Relaxed structures from a DFT study of interstitial H in amorphous InGaZnO4 of low density (5.24 g/cm³)

They can include metastable forms and reference structures, such as a clean host or a free molecule. Learned potentials proposed many of the starting structures, and made any amorphous part.

A periodic cell (Ga24HIn24O96Zn24, charge -1), relaxed in r2SCAN:
169
Lattice="13.4899 0 0 0 13.4899 0 0 0 13.4899" pbc="T T T"
In 4.932 2.845 0.05
Ga 0.056 4.158 0.019
O 11.744 8.375 0.039
O 10.097 11.199 0.305
O 5.58 0.776 0.454
O 9.437 2.599 0.586
Zn 8.131 12.006 0.65
Ga 7.888 7.288 0.745
O 7.213 10.322 0.727
In 7.588 1.64 0.771
O 3 2.218 0.784
O 8.038 5.439 0.784
O 0.672 9.138 1.34
O 2.656 6.577 1.437
O 8.74 0.085 1.549
In 3.784 0.28 1.503
Zn 0.811 6.153 1.544
O 10.806 4.809 1.565
O 6.269 3.076 1.69
Ga 12.499 8.466 1.747
Zn 10.696 0.394 1.791
O 0.594 4.115 1.764
O 3.515 10.419 1.868
Zn 2.445 8.717 2.006
Ga 10.104 3.21 2.201
Ga 10.362 10.925 2.175
O 8.261 7.929 2.366
Ga 7.255 9.659 2.465
In 7.127 4.702 2.642
O 12.861 6.863 2.592
O 11.377 2.013 2.679
In 1.759 2.713 2.69
O 11.333 9.439 2.737
O 5.555 6.15 2.757
O 11.291 12.336 2.845
O 2.324 0.726 2.936
Ga 11.48 5.714 3.001
O 8.857 10.435 3.072
In 3.542 5.791 3.208
Ga 5.533 8.01 3.186
O 8.68 3.352 3.278
O 4.501 12.886 3.307
Ga 4.328 11.033 3.4
O 3.57 7.962 3.456
O 3.292 3.769 3.576
Zn 9.72 8.549 3.551
O 6.205 10.873 3.635
H 6.589 11.749 3.787
Ga 12.211 2.629 4.225
O 10.518 6.815 4.195
O 0.509 2.215 4.304
O 11.939 4.462 4.296
Ga 3.419 0.465 4.398
Zn 11.934 11.782 4.506
O 7.502 5.337 4.628
O 3.426 10.483 4.879
Zn 8.715 3.731 5.118
O 5.642 8.009 5.188
O 4.302 1.777 5.291
O 3.776 5.609 5.336
Zn 3.559 8.587 5.331
O 11.755 1.402 5.529
Ga 3.842 3.594 5.46
Zn 8.863 6.545 5.456
O 8.726 8.69 5.494
O 0.09 12.179 5.466
In 0.35 0.722 5.786
In 5.809 5.88 5.812
Zn 2.093 11.488 5.83
O 11.383 10.608 5.926
In 11.709 6.006 5.953
O 2.619 13.359 5.955
O 9.888 4.973 6.184
Ga 7.024 8.589 6.309
O 5.549 3.891 6.358
Ga 10.203 9.344 6.526
O 8.742 2.572 6.643
O 2.423 3.726 6.658
Zn 2.062 5.73 6.671
O 2.57 7.725 6.684
Zn 10.38 1.416 6.831
O 0.049 5.84 6.771
O 7.367 6.809 6.934
Zn 4.209 0.814 7.021
O 10.995 7.76 7.01
Zn 13.052 10.933 7.037
O 1.436 10.474 7.293
In 6.796 2.738 7.543
O 6.102 0.718 7.555
O 0.532 1.509 7.634
O 6.43 9.545 7.717
Ga 9.774 4.129 7.839
Ga 1.785 8.811 7.914
Ga 1.938 2.646 8.043
O 10.21 0.052 8.136
O 9.546 10.118 8.075
Zn 10.536 11.752 8.311
O 10.961 2.755 8.404
O 3.402 1.641 8.574
O 8.033 4.298 8.559
Zn 13.399 6.42 8.577
O 10.742 5.509 8.698
O 2.071 5.778 8.747
O 5.153 6.722 8.698
O 0.209 8.333 8.71
Zn 10.467 7.436 8.846
O 12.305 11.175 8.787
Zn 12.858 2.261 8.998
In 7.162 6.22 8.977
Zn 5.088 8.825 8.959
Ga 6.823 0.08 9.113
In 7.911 9.732 9.307
Ga 3.493 6.68 9.395
O 3.122 8.605 9.365
O 5.821 3.103 9.48
O 8.633 7.628 9.496
O 7.59 11.964 9.506
O 1.048 3.186 9.558
O 8.074 1.349 9.69
In 10.182 1.223 9.891
Ga 4.547 1.9 9.981
In 12.702 9.662 10.054
O 5.365 0.245 10.299
Zn 11.189 4.595 10.291
O 12.985 5.641 10.356
O 6.315 8.894 10.421
In 7.699 3.261 10.538
O 12.166 1.307 10.555
In 1.443 4.902 10.624
O 11.124 8.324 10.62
O 9.829 3.234 11.012
O 7.544 5.471 10.972
Ga 8.435 12.154 11.132
O 10.111 12.874 11.146
O 2.965 6.404 11.2
Zn 9.029 6.833 11.25
Zn 2.235 8.417 11.213
O 8.625 10.314 11.36
O 0.363 8.568 11.489
O 3.859 2.176 11.673
O 10.573 5.804 11.876
In 12.372 7.029 11.927
O 12.077 10.756 11.978
O 5.216 10.928 12.231
In 5.418 12.989 12.23
Ga 12.53 1.445 12.315
O 1.499 3.824 12.396
In 6.691 9.391 12.378
In 10.28 9.429 12.419
O 1.576 10.961 12.398
O 0.878 0.998 12.471
Ga 2.262 2.197 12.54
O 6.885 3.022 12.495
Ga 11.148 12.248 12.545
Zn 1.471 12.756 12.501
O 7.514 12.949 12.483
In 6.619 5.199 12.767
O 8.688 8.045 12.76
O 12.168 3.156 12.896
O 3.235 8.636 12.863
In 10.206 4.119 12.979
Zn 0.157 9.802 13.036
O 4.652 4.865 13.153
In 3.9 6.749 13.204
O 3.376 12.846 13.19
O 0.01 5.955 13.263
O 6.137 7.39 13.324
In 3.476 10.648 13.286
O 11.777 0.195 13.459

A periodic cell (Ga24HIn24O96Zn24, charge -1), relaxed in HSE06:
169
Lattice="13.4899 0 0 0 13.4899 0 0 0 13.4899" pbc="T T T"
In 4.939 2.862 0.019
Ga 0.064 4.146 0
O 11.742 8.37 0.034
O 10.103 11.196 0.315
O 5.587 0.795 0.427
O 9.409 2.626 0.579
Zn 8.137 12.018 0.642
Ga 7.871 7.306 0.746
O 7.227 10.322 0.732
In 7.575 1.662 0.799
O 3.018 2.233 0.761
O 7.99 5.462 0.803
O 0.661 9.14 1.347
O 2.659 6.564 1.443
O 8.729 0.108 1.543
In 3.805 0.312 1.488
Zn 0.81 6.136 1.524
O 10.791 4.806 1.571
O 6.249 3.081 1.684
O 0.61 4.097 1.737
Ga 12.495 8.456 1.742
Zn 10.694 0.381 1.809
O 3.513 10.415 1.872
Zn 2.435 8.727 2.024
Ga 10.08 3.214 2.195
Ga 10.361 10.914 2.182
O 8.257 7.946 2.36
Ga 7.258 9.671 2.469
In 7.116 4.7 2.632
O 12.86 6.851 2.574
O 11.34 2.015 2.69
In 1.758 2.723 2.695
O 11.327 9.424 2.727
O 5.552 6.143 2.806
O 2.359 0.763 2.919
O 11.288 12.319 2.857
Ga 11.486 5.705 2.998
O 8.859 10.437 3.081
In 3.541 5.798 3.214
Ga 5.529 8.015 3.196
O 8.653 3.341 3.267
O 4.498 12.896 3.281
Ga 4.331 11.045 3.392
O 3.563 7.954 3.459
Zn 9.716 8.535 3.545
O 3.261 3.791 3.59
O 6.204 10.899 3.622
H 6.585 11.771 3.78
Ga 12.2 2.623 4.219
O 10.532 6.805 4.197
O 0.49 2.184 4.276
O 11.947 4.456 4.292
Ga 3.438 0.479 4.384
Zn 11.939 11.765 4.519
O 7.519 5.337 4.608
O 3.43 10.489 4.865
Zn 8.707 3.725 5.108
O 5.644 8.007 5.196
O 4.307 1.789 5.289
O 3.789 5.61 5.335
Zn 3.561 8.592 5.33
O 11.751 1.411 5.534
Ga 3.843 3.602 5.465
Zn 8.87 6.538 5.466
O 8.725 8.67 5.514
O 0.09 12.19 5.476
In 0.333 0.724 5.775
In 5.824 5.869 5.753
Zn 2.112 11.495 5.838
In 11.705 6.001 5.947
O 11.39 10.592 5.941
O 2.645 13.359 5.931
O 9.896 4.96 6.181
O 5.56 3.899 6.346
Ga 7.021 8.569 6.324
Ga 10.203 9.334 6.535
O 8.724 2.572 6.639
O 2.429 3.732 6.66
Zn 2.058 5.741 6.676
O 2.567 7.741 6.689
Zn 10.364 1.409 6.833
O 0.036 5.855 6.763
O 7.336 6.782 6.933
Zn 4.216 0.801 7.013
O 10.985 7.746 7.01
Zn 13.07 10.931 7.052
O 1.458 10.485 7.302
In 6.785 2.742 7.536
O 6.11 0.723 7.567
O 0.549 1.496 7.614
O 6.44 9.529 7.727
Ga 9.764 4.115 7.834
Ga 1.799 8.825 7.926
Ga 1.942 2.64 8.032
O 10.215 0.048 8.145
O 9.543 10.113 8.077
Zn 10.545 11.744 8.309
O 10.952 2.747 8.4
O 3.407 1.641 8.565
O 8.025 4.282 8.56
Zn 13.414 6.448 8.568
O 10.707 5.499 8.698
O 0.217 8.357 8.713
O 2.08 5.791 8.753
O 5.169 6.738 8.806
Zn 10.438 7.424 8.843
O 12.309 11.16 8.799
Zn 12.864 2.23 8.981
In 7.165 6.198 8.971
Zn 5.102 8.827 8.995
Ga 6.83 0.085 9.124
In 7.916 9.74 9.31
Ga 3.488 6.69 9.427
O 3.12 8.608 9.379
O 5.837 3.075 9.475
O 1.038 3.199 9.523
O 8.608 7.622 9.498
O 7.603 11.971 9.505
O 8.082 1.337 9.726
In 10.185 1.22 9.89
Ga 4.551 1.887 9.973
In 12.685 9.651 10.061
O 5.364 0.234 10.306
Zn 11.177 4.609 10.286
O 12.984 5.657 10.345
O 6.327 8.976 10.442
In 7.701 3.252 10.543
O 12.162 1.31 10.552
In 1.425 4.9 10.601
O 11.121 8.313 10.624
O 9.828 3.231 11.009
O 7.546 5.462 10.969
Ga 8.448 12.149 11.127
O 2.933 6.399 11.213
Zn 2.224 8.425 11.227
O 10.113 12.886 11.163
Zn 9.024 6.83 11.257
O 8.656 10.316 11.356
O 0.347 8.571 11.489
O 3.858 2.192 11.653
O 10.576 5.791 11.885
In 12.367 7.026 11.928
O 12.066 10.75 11.983
In 5.425 12.978 12.231
Ga 12.545 1.423 12.308
O 5.21 10.931 12.275
O 0.895 0.996 12.446
O 1.485 3.815 12.359
In 6.694 9.41 12.394
In 10.282 9.424 12.424
O 1.591 10.957 12.409
Ga 2.269 2.203 12.528
O 6.88 3.048 12.493
Zn 1.511 12.757 12.492
O 7.506 12.916 12.472
Ga 11.145 12.242 12.551
In 6.623 5.217 12.757
O 8.695 8.044 12.765
O 12.179 3.129 12.902
O 3.237 8.631 12.869
In 10.24 4.09 12.963
Zn 0.159 9.807 13.035
O 4.667 4.886 13.148
In 3.884 6.747 13.202
O 3.392 12.843 13.207
O 13.482 5.937 13.253
O 6.134 7.408 13.315
In 3.474 10.64 13.302
O 11.796 0.18 13.454

A periodic cell (Ga24HIn24O96Zn24, charge -1), relaxed in r2SCAN:
169
Lattice="13.4899 0 0 0 13.4899 0 0 0 13.4899" pbc="T T T"
In 4.963 2.893 0.049
Ga 0.103 4.154 0.023
O 11.649 8.319 0.071
O 10.098 11.238 0.312
O 5.631 0.801 0.438
Zn 8.222 12.215 0.543
O 9.455 2.664 0.605
H 6.043 7.676 0.629
O 7.108 10.675 0.622
In 7.597 1.746 0.841
O 3.043 2.203 0.789
O 8 5.616 0.98
Ga 8.653 7.364 1.3
O 0.637 9.184 1.279
In 3.873 0.238 1.498
O 2.591 6.554 1.486
O 8.786 0.196 1.562
O 10.824 4.842 1.586
Zn 0.754 6.103 1.613
Ga 12.5 8.489 1.718
Zn 10.741 0.445 1.799
O 6.236 3.094 1.761
O 0.624 4.071 1.772
O 3.376 10.45 1.76
Zn 2.439 8.695 1.851
O 6.906 8.134 1.982
Ga 10.116 3.25 2.23
Ga 10.398 10.943 2.167
Ga 7.243 9.97 2.275
O 12.855 6.909 2.622
O 11.405 2.056 2.678
In 1.821 2.664 2.678
In 7.105 4.704 2.718
O 11.427 9.521 2.764
O 2.44 0.691 2.938
O 11.232 12.378 2.887
Ga 11.486 5.743 3.032
O 8.889 10.261 2.972
O 5.517 6.08 3.057
Zn 9.821 8.371 3.217
O 8.683 3.337 3.304
In 3.482 5.806 3.266
Ga 5.553 7.993 3.331
Ga 4.217 10.911 3.335
O 4.574 12.739 3.294
O 3.618 8.009 3.392
O 5.8 9.965 3.404
O 3.289 3.771 3.599
Ga 12.249 2.654 4.223
O 0.533 2.173 4.26
O 11.966 4.481 4.309
O 10.564 6.84 4.254
Ga 3.522 0.367 4.397
Zn 11.916 11.776 4.518
O 7.585 5.376 4.665
O 3.283 10.458 4.833
Zn 8.766 3.764 5.137
O 5.629 7.977 5.243
O 4.347 1.74 5.27
Zn 3.472 8.589 5.303
O 3.719 5.605 5.391
O 11.783 1.452 5.545
Ga 3.839 3.554 5.462
Zn 8.888 6.613 5.537
O 8.662 8.679 5.531
O 0.066 12.187 5.478
In 0.374 0.725 5.773
In 5.811 5.854 5.755
Zn 2.042 11.491 5.841
O 2.651 13.339 5.947
In 11.72 6.033 5.987
O 11.337 10.639 5.951
O 9.903 5.006 6.213
O 5.553 3.88 6.338
Ga 6.995 8.571 6.376
Ga 10.155 9.351 6.5
O 8.765 2.63 6.69
O 2.415 3.663 6.653
Zn 2.057 5.701 6.674
O 2.541 7.74 6.693
Zn 10.403 1.449 6.841
O 0.055 5.836 6.794
Zn 4.246 0.823 7.019
O 7.312 6.787 6.993
O 10.959 7.783 7.031
Zn 13.011 10.957 7.06
O 1.391 10.495 7.325
O 6.132 0.766 7.575
O 0.541 1.456 7.645
In 6.816 2.786 7.583
O 6.38 9.553 7.754
Ga 9.774 4.152 7.863
Ga 1.745 8.826 7.915
Ga 1.944 2.596 8.049
O 10.196 0.082 8.14
O 9.517 10.127 8.067
Zn 10.493 11.771 8.283
O 10.973 2.779 8.425
O 3.425 1.625 8.581
O 8.049 4.336 8.635
Zn 13.362 6.421 8.594
O 10.776 5.539 8.692
O 2.053 5.75 8.73
O 0.185 8.33 8.733
O 5.128 6.748 8.789
O 12.256 11.191 8.806
Zn 10.432 7.455 8.869
Zn 12.853 2.238 8.982
In 7.136 6.246 9.043
Zn 5.068 8.831 9.028
Ga 6.848 0.119 9.13
In 7.896 9.742 9.3
Ga 3.442 6.687 9.385
O 3.08 8.613 9.383
O 5.828 3.141 9.511
O 7.62 11.988 9.472
O 1.045 3.141 9.559
O 8.624 7.64 9.566
O 8.073 1.405 9.729
In 10.177 1.256 9.899
Ga 4.566 1.913 9.986
In 12.653 9.67 10.057
O 5.379 0.259 10.303
Zn 11.16 4.632 10.299
O 12.963 5.641 10.384
O 6.341 8.896 10.448
O 12.168 1.305 10.555
In 7.683 3.322 10.618
In 1.405 4.865 10.594
O 11.089 8.336 10.652
O 9.838 3.268 11.029
O 7.498 5.542 11.067
Ga 8.475 12.169 11.085
O 10.151 12.878 11.135
O 2.863 6.396 11.174
Zn 2.166 8.471 11.18
Zn 8.969 6.909 11.37
O 8.635 10.329 11.365
O 0.303 8.584 11.498
O 3.892 2.224 11.675
O 10.536 5.846 11.908
In 12.358 7.036 11.96
O 12.079 10.75 12.014
O 5.198 10.909 12.128
O 1.603 10.991 12.231
In 5.454 12.976 12.225
Ga 12.563 1.444 12.304
O 1.558 3.854 12.408
In 6.751 9.442 12.389
In 10.255 9.425 12.445
Zn 1.538 12.784 12.415
O 7.55 13.043 12.377
O 0.915 1.017 12.451
Ga 11.177 12.262 12.542
Ga 2.301 2.211 12.553
O 6.925 3.16 12.595
O 12.216 3.158 12.886
In 6.657 5.402 12.925
O 3.007 8.612 12.938
In 10.277 4.124 12.98
O 8.58 8.09 12.956
Zn 0.205 9.873 13.004
In 3.65 6.668 13.137
O 5.757 7.513 13.178
In 3.469 10.633 13.188
O 3.418 12.847 13.166
O 4.692 4.928 13.271
O 0.009 5.953 13.293
O 11.807 0.206 13.461

A periodic cell (Ga24HIn24O96Zn24, charge -1), relaxed in HSE06:
169
Lattice="13.4899 0 0 0 13.4899 0 0 0 13.4899" pbc="T T T"
In 4.963 2.904 0.027
Ga 0.103 4.14 0.005
O 11.651 8.32 0.062
O 10.106 11.238 0.325
O 5.631 0.816 0.423
Zn 8.227 12.223 0.542
O 9.422 2.694 0.598
H 6.048 7.677 0.615
O 7.145 10.658 0.636
O 3.052 2.216 0.771
In 7.583 1.761 0.854
O 7.958 5.629 0.979
Ga 8.639 7.362 1.289
O 0.631 9.182 1.277
In 3.885 0.264 1.488
O 2.601 6.541 1.487
O 8.774 0.218 1.555
O 10.809 4.84 1.592
Zn 0.759 6.084 1.589
O 6.226 3.107 1.746
O 0.638 4.052 1.744
Ga 12.502 8.478 1.709
Zn 10.736 0.431 1.82
O 3.372 10.45 1.765
Zn 2.434 8.7 1.856
O 6.888 8.132 1.984
Ga 10.094 3.254 2.222
Ga 10.397 10.93 2.174
Ga 7.252 9.959 2.288
O 12.859 6.895 2.6
O 11.37 2.059 2.686
In 1.822 2.672 2.682
In 7.103 4.705 2.707
O 11.432 9.51 2.752
O 2.473 0.724 2.928
O 11.225 12.361 2.901
Ga 11.495 5.734 3.029
O 8.893 10.257 2.986
O 5.522 6.071 3.109
Zn 9.836 8.355 3.202
O 8.662 3.332 3.295
In 3.489 5.811 3.267
Ga 5.548 8.002 3.335
Ga 4.221 10.921 3.33
O 4.574 12.748 3.272
O 3.622 8.002 3.387
O 5.798 9.973 3.396
O 3.264 3.789 3.609
O 0.515 2.145 4.233
Ga 12.239 2.65 4.214
O 11.976 4.476 4.304
O 10.585 6.832 4.257
Ga 3.543 0.382 4.388
Zn 11.922 11.757 4.532
O 7.603 5.38 4.644
O 3.285 10.462 4.819
Zn 8.756 3.762 5.13
O 5.634 7.983 5.239
O 4.352 1.752 5.271
Zn 3.476 8.595 5.298
O 3.724 5.612 5.384
O 11.777 1.463 5.547
Ga 3.84 3.564 5.464
Zn 8.894 6.608 5.541
O 0.068 12.2 5.487
O 8.658 8.662 5.567
In 5.82 5.85 5.693
In 0.35 0.73 5.763
Zn 2.062 11.499 5.848
O 2.685 13.336 5.93
In 11.716 6.031 5.982
O 11.345 10.626 5.969
O 9.912 4.997 6.212
O 5.561 3.894 6.321
Ga 6.987 8.552 6.393
Ga 10.155 9.344 6.516
O 8.744 2.63 6.683
O 2.424 3.672 6.657
Zn 2.057 5.713 6.677
O 2.541 7.759 6.697
Zn 10.384 1.445 6.84
O 0.044 5.853 6.787
Zn 4.249 0.804 7.015
O 7.271 6.76 6.99
O 10.956 7.773 7.034
Zn 13.03 10.956 7.074
O 1.415 10.507 7.334
O 6.138 0.771 7.587
O 0.556 1.45 7.625
In 6.798 2.791 7.569
O 6.385 9.539 7.765
Ga 9.761 4.141 7.859
Ga 1.762 8.842 7.927
Ga 1.948 2.594 8.038
O 10.202 0.081 8.147
O 9.517 10.126 8.077
Zn 10.506 11.767 8.284
O 10.963 2.774 8.42
O 3.427 1.625 8.576
O 8.035 4.319 8.63
Zn 13.385 6.452 8.586
O 10.729 5.531 8.701
O 2.062 5.768 8.739
O 0.194 8.357 8.733
O 12.264 11.179 8.818
O 5.142 6.763 8.902
Zn 10.402 7.445 8.866
Zn 12.856 2.216 8.966
In 7.138 6.222 9.033
Ga 6.853 0.125 9.14
Zn 5.079 8.835 9.066
In 7.898 9.756 9.302
Ga 3.439 6.698 9.421
O 3.079 8.617 9.4
O 5.839 3.112 9.504
O 1.034 3.161 9.523
O 7.63 11.997 9.474
O 8.593 7.638 9.561
O 8.083 1.389 9.765
In 10.18 1.256 9.897
Ga 4.567 1.901 9.98
In 12.637 9.658 10.061
O 5.376 0.249 10.309
Zn 11.149 4.644 10.297
O 12.962 5.657 10.372
O 6.352 8.985 10.471
O 12.162 1.312 10.553
In 7.684 3.31 10.615
In 1.388 4.867 10.577
O 11.082 8.329 10.657
O 9.834 3.265 11.027
O 7.503 5.529 11.061
Ga 8.483 12.172 11.085
O 2.837 6.392 11.193
Zn 2.156 8.477 11.2
O 10.148 12.893 11.155
Zn 8.967 6.903 11.366
O 8.66 10.337 11.369
O 0.287 8.584 11.496
O 3.888 2.234 11.661
O 10.538 5.834 11.918
In 12.351 7.033 11.959
O 12.067 10.747 12.015
O 5.201 10.918 12.191
O 1.618 10.985 12.243
In 5.456 12.973 12.227
Ga 12.573 1.427 12.298
O 0.927 1.014 12.428
O 1.535 3.84 12.371
In 10.258 9.425 12.449
In 6.767 9.461 12.406
Zn 1.57 12.784 12.407
O 7.538 13.017 12.375
Ga 2.304 2.215 12.544
Ga 11.172 12.258 12.548
O 6.913 3.167 12.582
O 12.216 3.134 12.894
In 6.655 5.398 12.905
O 8.587 8.091 12.947
O 3.019 8.609 12.947
In 10.296 4.103 12.967
Zn 0.201 9.878 12.999
In 3.657 6.672 13.138
O 5.763 7.515 13.169
In 3.466 10.63 13.207
O 3.429 12.849 13.18
O 4.698 4.938 13.258
O 13.478 5.934 13.282
O 11.824 0.192 13.458
